Relaxed structures from a DFT study of one Cu atom on free-standing monolayer h-BN with a six-atom hole (one ring)

They can include metastable forms and reference structures, such as a clean host or a free molecule. Learned potentials proposed many of the starting structures, and made any amorphous part.

A slab (B33CuN33, net moment 1 μB), relaxed in r2SCAN+rVV10:
67
Lattice="14.9964 0 0 -7.4982 12.9873 0 0 0 14" pbc="T T F"
Cu 1.124 0.049 7.015
N 3.766 0.734 7
N 6.249 0.725 6.996
N 8.734 0.719 7.001
N 11.223 0.695 7.014
B 7.485 1.444 6.998
B 9.95 1.446 7.011
B 2.536 1.462 7
B 5.004 1.451 6.993
B 12.189 1.618 7.025
N -0.014 2.828 7.016
N 2.491 2.877 6.992
N 4.994 2.892 6.984
N 7.489 2.89 6.996
N 9.983 2.891 7.019
N 12.494 2.918 7.036
B -1.166 3.588 7.026
B 1.186 3.555 7.001
B 3.731 3.601 6.983
B 6.234 3.608 6.986
B 8.726 3.613 7.007
B 11.214 3.644 7.03
N 1.23 5.036 6.995
N 3.731 5.045 6.974
N -1.26 5.053 7.024
N 6.235 5.053 6.979
N 8.735 5.056 7.007
N 11.232 5.067 7.03
B -2.494 5.78 7.028
B -0.008 5.767 7.008
B 2.468 5.758 6.981
B 4.97 5.759 6.971
B 7.48 5.764 6.991
B 9.983 5.78 7.02
N -2.517 7.227 7.026
N -0.018 7.217 7.004
N 2.477 7.21 6.976
N 4.97 7.204 6.964
N 7.482 7.215 6.987
N 9.986 7.225 7.021
B -1.26 7.943 7.014
B 1.229 7.935 6.988
B 3.715 7.942 6.968
B 6.206 7.893 6.97
B 8.743 7.911 7.008
B -3.757 7.963 7.025
N -3.772 9.406 7.023
N -1.267 9.385 7.011
N 1.227 9.377 6.987
N 3.724 9.379 6.969
N 6.192 9.367 6.964
N 8.752 9.397 7.013
B 7.463 9.768 6.988
B -2.511 10.115 7.016
B -0.016 10.101 6.999
B 2.477 10.097 6.981
B -4.996 10.196 7.019
B 4.943 10.181 6.972
N -0.011 11.545 6.999
N 2.491 11.538 6.99
N -5.049 11.598 7.017
N -2.515 11.553 7.011
N 5.037 11.563 6.987
B 3.801 12.192 6.995
B -3.784 12.269 7.01
B -1.263 12.267 7.002
B 1.246 12.252 6.996

A slab (B33CuN33, net moment 1 μB), relaxed in r2SCAN+rVV10:
67
Lattice="14.9964 0 0 -7.4982 12.9873 0 0 0 14" pbc="T T F"
Cu 13.853 0.052 6.985
N 3.755 0.699 7.028
N 6.244 0.722 7.012
N 8.728 0.728 6.985
N 11.211 0.738 6.97
B 5.027 1.45 7.019
B 7.492 1.447 6.998
B 9.973 1.455 6.976
B 12.441 1.465 6.973
B 2.788 1.622 7.023
N -0.005 2.831 6.995
N 2.483 2.922 7.015
N 4.994 2.895 7.016
N 7.488 2.893 7
N 9.983 2.895 6.98
N 12.486 2.88 6.977
B -1.205 3.558 6.987
B 1.147 3.591 7.002
B 3.763 3.648 7.014
B 6.251 3.617 7.008
B 8.743 3.612 6.993
B 11.246 3.605 6.981
N -1.25 5.039 6.991
N 11.246 5.048 6.992
N 1.24 5.056 6.999
N 3.745 5.07 7.008
N 6.242 5.06 7.009
N 8.742 5.056 7.001
B -2.488 5.762 6.996
B -0.012 5.771 6.996
B 2.475 5.783 7.002
B 4.994 5.784 7.007
B 7.498 5.767 7.008
B 10.007 5.762 7.002
N -2.497 7.213 7.007
N -0.001 7.221 6.998
N 2.498 7.23 6.998
N 4.991 7.228 7.004
N 7.496 7.219 7.014
N 10.007 7.208 7.015
B -3.735 7.945 7.016
B -1.248 7.938 7.005
B 1.241 7.947 6.997
B 6.234 7.915 7.009
B 8.771 7.897 7.019
B 3.737 7.966 6.998
N -3.744 9.382 7.024
N -1.247 9.381 7.011
N 1.248 9.389 6.995
N 3.753 9.409 6.992
N 6.225 9.401 7.007
N 8.786 9.371 7.027
B 7.514 9.772 7.018
B -2.496 10.1 7.02
B -0.004 10.104 7.002
B 2.492 10.119 6.989
B -4.962 10.184 7.028
B 4.977 10.2 6.994
N -2.511 11.542 7.023
N -0.009 11.549 7.001
N -5.056 11.567 7.03
N 2.495 11.556 6.982
N 5.029 11.601 6.984
B -3.82 12.195 7.028
B -1.265 12.255 7.012
B 1.243 12.27 6.989
B 3.765 12.273 6.978
